Relaxed point defects in Sb16Se21S3 (P-1)

Each is one defect in a periodic cell, named by the atoms that it adds and removes. Nearby atoms may have rearranged, and its site needn't be the most stable one. Unless it was free, the lattice is the bulk crystal's, which may come from another functional.

As in place of one S atom (AsS5Sb32Se42, charge -1), loosely relaxed in r2SCAN+rVV10:
80
Lattice="14.0461 -0.0598 -0.0015 -5.0119 13.1232 -0.0068 4.5357 6.5214 11.9805" pbc="T T T"
Sb -1.454 4.596 0.312
Sb 3.091 11.154 0.346
Sb 10.341 1.257 0.356
Sb 0.852 7.872 0.358
S 2.79 1.705 0.536
Se 5.182 4.866 0.606
Se 7.453 8.108 0.637
Se 9.727 11.39 0.631
Se 10.35 3.649 1.513
Se -1.425 6.999 1.519
Se 0.87 10.302 1.531
Se 3.086 13.551 1.558
Sb 14.281 1.03 1.717
Sb 2.477 4.268 1.69
Sb 7.045 10.826 1.726
Sb 4.701 7.599 1.766
Se 13.889 3.674 2.484
Se 2.101 6.963 2.522
Se 4.391 10.269 2.5
Se 6.652 13.505 2.486
As 10.235 8.604 3.375
Se 5.769 2.018 3.502
Se 8.005 5.329 3.478
Se -1.503 11.91 3.494
Sb 10.619 6.061 4.199
Sb 12.739 9.173 4.176
Sb 8.373 2.673 4.269
Sb 1.139 12.434 4.279
Se -2.806 15.217 4.392
Se 4.455 5.308 4.459
Se 6.692 8.618 4.47
Se 8.984 11.921 4.467
Se 11.132 3.124 5.419
Se 1.636 9.751 5.372
Se 3.853 13.042 5.354
S 13.259 6.498 5.452
Sb 6.707 6.225 5.635
Sb 9.041 9.416 5.576
Sb 11.187 12.786 5.622
Sb -0.567 16.049 5.621
Sb 14.066 3.573 6.362
Sb 2.293 6.85 6.379
Sb 4.549 10.15 6.412
Sb 6.828 13.385 6.406
Se 9.73 6.535 6.607
Se 12.048 9.81 6.617
S 0.389 13.013 6.555
Se 2.484 16.358 6.639
Se 16.369 4.372 7.549
Se 4.548 7.7 7.547
Se 9.127 14.267 7.514
Se 6.803 10.98 7.619
Sb 12.442 7.113 7.673
Sb 0.732 10.426 7.694
Sb 2.887 13.599 7.7
Sb 5.236 16.88 7.754
S 3.25 11.033 8.41
Se 15.069 7.685 8.513
Se 7.834 17.541 8.529
Se 5.538 14.245 8.569
Se 11.471 12.624 9.447
Se 6.924 6.08 9.494
Se 9.19 9.318 9.466
Se -0.312 15.913 9.466
Sb 6.549 8.762 10.231
Sb 8.858 11.989 10.196
Sb -0.71 18.564 10.245
Sb 11.113 15.319 10.261
Se 10.493 6.042 10.427
Se 12.708 9.28 10.441
Se 15.013 12.566 10.425
Se 3.228 15.94 10.473
Se 3.852 8.181 11.327
Se 6.128 11.478 11.322
Se 8.394 14.729 11.358
S 10.788 17.884 11.436
Sb 10.476 8.446 11.63
Sb 12.744 11.709 11.592
Sb 15.01 14.983 11.65
Sb 3.242 18.33 11.625

As in place of one S atom (AsS5Sb32Se42, charge +1), loosely relaxed in r2SCAN+rVV10:
80
Lattice="14.0461 -0.0598 -0.0015 -5.0119 13.1232 -0.0068 4.5357 6.5214 11.9805" pbc="T T T"
Sb 3.109 11.143 0.341
Sb 10.364 1.278 0.434
Sb -1.482 4.665 0.374
Sb 0.784 7.887 0.4
S 2.792 1.701 0.52
Se 5.212 4.851 0.594
Se 7.467 8.109 0.626
Se 9.707 11.411 0.575
Se 0.87 10.311 1.528
Se 10.34 3.696 1.568
Se -1.476 7.057 1.612
Se 3.085 13.546 1.563
Sb 14.296 1.042 1.69
Sb 2.476 4.284 1.684
Sb 4.694 7.59 1.749
Sb 7.019 10.838 1.697
Se 13.908 3.685 2.499
Se 2.106 6.963 2.522
Se 4.394 10.256 2.506
Se 6.686 13.499 2.546
As 10.107 9.458 3.391
Se 5.72 1.982 3.501
Se 7.97 5.298 3.522
Se -1.324 11.981 3.489
Sb 8.25 2.695 4.211
Sb 12.738 9.306 4.199
Se 9.276 11.609 4.274
Sb 1.304 12.45 4.267
Sb 10.687 5.786 4.436
Se -2.812 15.18 4.4
Se 4.398 5.266 4.452
Se 6.678 8.532 4.525
Se 11.026 3.304 5.323
S 13.16 6.485 5.434
Se 1.636 9.716 5.362
Se 3.912 13.067 5.39
Sb 11.374 12.711 5.63
Sb -0.603 16.027 5.637
Sb 6.621 6.141 5.676
Sb 8.955 9.189 5.772
Sb 14.171 3.479 6.31
Sb 2.322 6.789 6.319
Sb 4.465 10.158 6.355
Sb 6.823 13.355 6.439
Se 12.045 9.852 6.644
S 0.448 12.986 6.552
Se 2.462 16.32 6.645
Se 9.636 6.581 6.669
Se 9.195 14.171 7.428
Se 16.362 4.329 7.546
Se 4.494 7.698 7.523
Se 6.794 11.03 7.584
Sb 12.505 7.047 7.731
Sb 0.731 10.378 7.712
Sb 2.793 13.587 7.693
Sb 5.199 16.898 7.813
S 3.244 11.017 8.393
Se 15.064 7.626 8.479
Se 5.598 14.337 8.519
Se 7.834 17.491 8.473
Se 11.482 12.623 9.433
Se -0.323 15.934 9.436
Se 6.906 6.089 9.471
Se 9.191 9.317 9.454
Sb 6.53 8.77 10.241
Sb 8.854 11.971 10.201
Sb -0.736 18.594 10.209
Sb 11.097 15.297 10.258
Se 10.511 6.027 10.412
Se 15.032 12.578 10.426
Se 12.742 9.278 10.455
Se 3.248 15.937 10.451
Se 3.844 8.216 11.318
Se 6.137 11.478 11.31
Se 8.388 14.727 11.352
S 10.764 17.908 11.421
Sb 10.495 8.447 11.605
Sb 12.73 11.726 11.584
Sb 14.99 15.005 11.593
Sb 3.239 18.341 11.586

As in place of one S atom (AsS5Sb32Se42, atomic moments summing to 0.7 μB), loosely relaxed in r2SCAN+rVV10:
80
Lattice="14.0461 -0.0598 -0.0015 -5.0119 13.1232 -0.0068 4.5357 6.5214 11.9805" pbc="T T T"
Sb -1.453 4.608 0.335
Sb 3.077 11.153 0.344
Sb 10.333 1.264 0.355
Sb 0.828 7.871 0.384
S 2.792 1.698 0.54
Se 5.188 4.857 0.615
Se 7.454 8.109 0.645
Se 9.721 11.389 0.637
Se 10.345 3.654 1.523
Se 0.855 10.303 1.54
Se -1.449 7.013 1.556
Se 3.076 13.551 1.553
Sb 14.275 1.027 1.714
Sb 2.467 4.274 1.697
Sb 7.027 10.834 1.726
Sb 4.696 7.601 1.762
Se 13.885 3.672 2.498
Se 2.1 6.962 2.534
Se 4.382 10.267 2.5
Se 6.648 13.508 2.486
As 10.249 8.596 3.402
Se 5.752 2.035 3.49
Se 8.011 5.332 3.488
Se -1.508 11.91 3.504
Sb 8.363 2.688 4.246
Sb 10.633 6.048 4.271
Sb 12.753 9.18 4.276
Sb 1.121 12.478 4.251
Se -2.806 15.224 4.403
Se 4.453 5.308 4.463
Se 6.728 8.612 4.461
Se 9.002 11.906 4.47
Se 1.635 9.745 5.326
Se 3.869 13.024 5.309
Se 11.133 3.125 5.378
S 13.191 6.57 5.432
Sb 6.711 6.215 5.647
Sb 9.04 9.431 5.63
Sb 11.208 12.787 5.636
Sb -0.566 16.054 5.635
Sb 14.128 3.543 6.339
Sb 6.849 13.375 6.343
Sb 2.336 6.816 6.35
Sb 4.562 10.135 6.352
S 0.388 13.016 6.539
Se 9.695 6.554 6.645
Se 2.497 16.352 6.634
Se 12.005 9.852 6.668
Se 4.549 7.703 7.529
Se 9.12 14.275 7.507
Se 16.391 4.36 7.56
Se 6.78 10.996 7.608
Sb 12.44 7.11 7.707
Sb 0.773 10.412 7.68
Sb 2.895 13.602 7.654
Sb 5.26 16.864 7.734
S 3.266 11.015 8.352
Se 15.075 7.674 8.479
Se 5.551 14.23 8.506
Se 7.85 17.552 8.493
Se 11.477 12.618 9.445
Se 6.923 6.073 9.481
Se 9.188 9.314 9.474
Se -0.316 15.913 9.472
Sb 6.546 8.748 10.246
Sb 8.871 11.982 10.212
Sb 11.11 15.307 10.274
Sb -0.708 18.56 10.256
Se 10.498 6.029 10.425
Se 12.72 9.277 10.439
Se 15.029 12.559 10.411
Se 3.236 15.923 10.459
Se 3.843 8.195 11.332
Se 6.126 11.474 11.327
Se 8.379 14.723 11.36
S 10.785 17.883 11.433
Sb 10.487 8.435 11.628
Sb 12.759 11.709 11.59
Sb 15.024 14.967 11.633
Sb 3.236 18.319 11.612

As in place of one S atom (AsS5Sb32Se42, charge +3), loosely relaxed in r2SCAN+rVV10:
80
Lattice="14.0461 -0.0598 -0.0015 -5.0119 13.1232 -0.0068 4.5357 6.5214 11.9805" pbc="T T T"
Sb 3.392 10.927 0.227
Sb 10.3 1.402 0.289
Sb -1.645 4.762 0.288
Sb 0.693 7.876 0.331
Se 5.204 4.817 0.635
Se 7.447 8.11 0.676
Se 9.742 11.398 0.667
Se 0.937 10.214 1.479
Se 3.196 13.517 1.488
Se 10.333 3.703 1.595
Se -1.486 7.032 1.637
Sb 7.083 10.81 1.73
Sb 14.112 1.096 1.826
Sb 2.306 4.417 1.837
Sb 4.776 7.508 1.752
Se 13.786 3.738 2.512
Se 2.07 6.942 2.517
Se 4.42 10.216 2.517
Se 6.647 13.549 2.475
Se 5.743 2.039 3.504
Se 7.998 5.339 3.478
Se -1.5 11.893 3.514
S 10.292 8.562 3.619
Sb 8.321 2.683 4.253
Sb 10.644 6.013 4.336
Sb 12.848 9.167 4.314
Sb 1.093 12.49 4.256
Se 8.994 11.906 4.447
Se -2.816 15.216 4.406
Se 4.394 5.323 4.466
Se 6.713 8.628 4.451
Se 1.515 9.744 5.338
Se 3.863 13.048 5.347
Se 11.124 3.206 5.408
S 13.182 6.547 5.476
Sb 6.696 6.213 5.597
Sb 9.012 9.452 5.587
Sb 11.185 12.784 5.638
Sb -0.61 16.081 5.649
Sb 14.141 3.534 6.382
Sb 2.262 6.801 6.39
Sb 4.501 10.175 6.37
Sb 6.804 13.492 6.362
S 0.376 13.028 6.545
Se 2.493 16.377 6.639
Se 9.673 6.55 6.665
Se 11.986 9.819 6.664
Se 9.126 14.261 7.52
Se 16.41 4.354 7.593
Se 4.487 7.721 7.562
Se 6.75 11.023 7.591
Sb 0.706 10.454 7.705
Sb 2.856 13.636 7.667
Sb 12.446 7.106 7.756
Sb 5.224 16.899 7.777
S 3.202 11.035 8.364
Se 15.038 7.691 8.519
Se 5.534 14.273 8.536
Se 7.851 17.541 8.522
Sb 7.141 8.376 8.77
Se 7.096 5.778 9.481
Se 9.541 9.264 9.455
Se 11.546 12.603 9.479
Se -0.281 15.852 9.519
Sb 9.026 11.849 10.167
Sb -0.503 18.482 10.207
Sb 11.088 15.325 10.281
Se 10.571 5.965 10.435
Se 14.995 12.592 10.521
Se 12.733 9.257 10.567
Se 3.26 15.893 10.581
Se 4.059 8.245 11.247
As 6.395 8.872 11.275
Se 6.161 11.275 11.251
Se 8.387 14.679 11.367
S 10.741 17.869 11.459
Sb 12.677 11.758 11.731
Sb 10.691 8.199 11.845
Sb 14.971 15.012 11.766
Sb 3.49 18.208 11.811

As in place of one S atom (AsS5Sb32Se42, charge +2, atomic moments summing to 0.6 μB), relaxed in r2SCAN+rVV10:
80
Lattice="14.0461 -0.0598 -0.0015 -5.0119 13.1232 -0.0068 4.5357 6.5214 11.9805" pbc="T T T"
As 2.778 1.206 0.111
Sb 10.304 1.326 0.296
Sb -1.566 4.687 0.275
Sb 0.804 7.826 0.308
Sb 3.314 11.125 0.344
Se 5.173 4.808 0.55
Se 7.463 8.179 0.685
Se 9.586 11.481 0.774
Se 10.293 3.705 1.498
Se 3.122 13.516 1.544
Se -1.448 7.046 1.554
Se 0.994 10.193 1.578
Sb 14.181 1.11 1.651
Sb 2.286 4.409 1.661
Sb 4.831 7.571 1.735
Sb 7.076 10.868 1.796
Se 13.801 3.778 2.482
Se 2.103 6.906 2.503
Se 6.637 13.587 2.476
Se 4.367 10.171 2.557
Se 5.739 1.995 3.447
Se 7.995 5.295 3.473
Se -1.487 11.867 3.498
S 10.31 8.542 3.604
Sb 8.339 2.666 4.223
Sb 10.666 5.958 4.326
Sb 12.822 9.124 4.3
Sb 1.124 12.458 4.253
Se -2.83 15.2 4.348
Se 4.415 5.279 4.437
Se 6.731 8.557 4.431
Se 9.004 11.859 4.417
Se 11.097 3.205 5.339
Se 1.536 9.708 5.328
Se 3.88 12.987 5.319
S 13.16 6.534 5.449
Sb 6.695 6.168 5.613
Sb 9.019 9.402 5.592
Sb 11.191 12.773 5.588
Sb -0.58 16.013 5.584
Sb 6.83 13.409 6.295
Sb 14.156 3.528 6.351
Sb 2.357 6.769 6.377
Sb 4.503 10.111 6.356
S 0.392 12.999 6.539
Se 9.669 6.535 6.649
Se 2.478 16.3 6.622
Se 12.014 9.808 6.669
Se 6.811 10.978 7.448
Se 4.554 7.641 7.547
Se 9.135 14.246 7.468
Se 16.408 4.319 7.58
Sb 2.89 13.578 7.647
Sb 12.441 7.079 7.736
Sb 0.719 10.402 7.692
Sb 5.241 16.871 7.73
S 3.246 10.978 8.365
Se 15.042 7.653 8.486
Se 5.569 14.234 8.467
Se 7.844 17.514 8.495
Se 9.175 9.379 9.346
Se 11.536 12.691 9.447
Se -0.253 16.039 9.525
Sb 6.486 9.174 9.989
Se 6.95 6.353 10.093
Sb 8.979 12.115 10.155
Sb 11.18 15.366 10.266
Se 12.655 9.3 10.45
Se 14.985 12.616 10.433
Se 3.283 15.837 10.435
Sb -0.772 18.702 10.37
Se 10.522 5.923 10.473
Se 6.073 11.597 11.229
Se 3.777 8.304 11.269
Se 8.446 14.709 11.348
Sb 10.313 8.413 11.535
S 10.721 17.94 11.511
Sb 12.71 11.689 11.646
Sb 15.043 14.982 11.657
Sb 3.647 17.954 11.955
